Relaxed point defects in Zr2V2C3 (C2/m)

Each is one defect in a periodic cell, named by the atoms that it adds and removes. Nearby atoms may have rearranged, and its site needn't be the most stable one. Unless it was free, the lattice is the bulk crystal's, which may come from another functional.

S in place of one C atom (C26SV18Zr18), relaxed in r2SCAN:
63
Lattice="0 -9.5253 0 -7.1479 4.7627 5.0553 -9.2096 0 -4.9809" pbc="T T T"
S -9.206 -9.523 -4.979
C -9.205 -6.358 -4.979
C -9.205 -3.163 -4.979
C -6.86 -7.919 -3.659
C -6.897 -4.76 -3.66
C -6.86 -1.602 -3.659
V -8.112 -6.343 -3.283
V -8.112 -3.178 -3.283
V -8 0.002 -3.176
V -6.512 -7.914 -1.658
V -11.961 -6.345 -1.655
V -6.529 -4.761 -1.665
V -11.961 -3.176 -1.655
V -6.512 -1.606 -1.658
V -11.976 0.003 -1.653
C -7.748 -6.343 -1.29
C -13.186 -4.761 -1.264
C -7.748 -3.178 -1.29
C -13.182 -1.564 -1.264
C -13.182 1.569 -1.264
C -7.718 0.002 -1.248
Zr -3.971 -6.339 -0.797
Zr -9.41 -4.76 -0.784
Zr -3.971 -3.182 -0.796
Zr -14.76 -3.102 -0.775
Zr -9.398 -1.584 -0.773
Zr -3.984 0.002 -0.788
Zr -9.398 1.589 -0.773
Zr -14.761 3.106 -0.775
Zr -14.862 0.002 -0.742
C -10.895 -6.356 0.035
C -5.463 -4.76 0.04
C -10.895 -3.165 0.035
C -5.455 -1.593 0.043
C -10.887 0.002 0.037
C -5.455 1.597 0.043
Zr -1.487 -4.76 0.819
Zr -6.952 -3.174 0.85
Zr -1.59 -7.864 0.852
Zr -6.952 -6.347 0.85
Zr -12.365 -4.76 0.865
Zr -1.589 -1.656 0.852
Zr -12.379 -1.576 0.873
Zr -6.939 0.002 0.861
Zr -12.379 1.58 0.873
C -3.168 -6.327 1.341
C -8.632 -4.76 1.326
C -3.168 -3.194 1.341
C -3.163 0.002 1.34
C -8.601 -1.581 1.368
C -8.601 1.585 1.368
V -4.373 -4.76 1.73
V -9.839 -3.152 1.735
V -4.388 -1.583 1.732
V -9.821 0.002 1.743
V -4.388 1.587 1.732
V -9.839 3.156 1.735
V -8.349 -4.761 3.253
V -8.238 -1.58 3.36
V -8.238 1.585 3.36
C -9.489 -3.157 3.735
C -9.453 0.002 3.737
C -9.49 3.161 3.736
